Relaxed point defects in Ba2PtO3 (Immm)

Each is one defect in a periodic cell, named by the atoms that it adds and removes. Nearby atoms may have rearranged, and its site needn't be the most stable one. Unless it was free, the lattice is the bulk crystal's, which may come from another functional.

Pt in place of one Ba atom (Ba17O27Pt10, charge +1, atomic moments summing to 0.9 μB), loosely relaxed in r2SCAN:
54
Lattice="5.8548 6.1185 6.6456 -5.8548 6.1185 6.6456 5.8548 -6.1185 6.6456" pbc="T T T"
O -0.001 0.014 1.857
O 1.477 -1.515 4.716
O -1.385 1.482 4.725
O 1.48 1.493 4.715
Ba 0.003 3.964 4.688
Ba 3.889 4.078 4.672
Pt 0.048 -0.006 4.751
Ba 3.899 -0.002 4.751
O 5.63 -4.064 6.448
O -1.962 4.018 6.382
O 1.918 4.031 6.445
O 5.728 4.067 6.515
Pt 1.893 -1.954 6.702
Pt -1.837 1.95 6.699
Pt 1.897 1.937 6.703
Pt 1.93 6.123 6.655
O 2.293 -0.012 6.999
Ba 0.084 -0.004 8.534
Ba -0.006 4.133 8.539
Ba -3.986 4.187 8.53
Ba 3.949 4.175 8.544
O 5.872 -2.151 8.682
Ba 4.095 -0.011 8.693
O 5.874 2.129 8.684
O -2.054 2.224 8.707
O 2.067 2.178 8.726
O -1.961 6.109 8.727
O 1.959 6.118 8.753
O 3.902 -0.003 11.243
O 0.013 4.156 11.193
O 0.023 8.078 11.197
O 7.771 0.001 11.278
Ba 1.853 2.01 11.312
Ba 5.781 2.144 11.329
Ba 9.665 2.056 11.303
Ba 1.89 10.22 11.324
O 4.461 4.631 11.373
Ba 2.045 6.113 11.422
Pt 0.003 0.012 13.149
O 3.802 2.084 13.067
O 7.648 2.09 13.08
Pt 3.915 -0.008 13.271
Pt 0.011 4.079 13.257
Pt 0.02 8.14 13.261
Pt 4.013 4.164 13.351
O 0.222 6.107 13.459
O 3.794 6.118 13.745
Ba 1.88 1.933 15.168
Ba 9.8 1.937 15.206
Ba 5.839 1.979 15.191
O 3.802 3.899 15.364
O 7.915 3.927 15.373
Ba 1.917 6.115 15.367
O 5.818 6.117 17.716
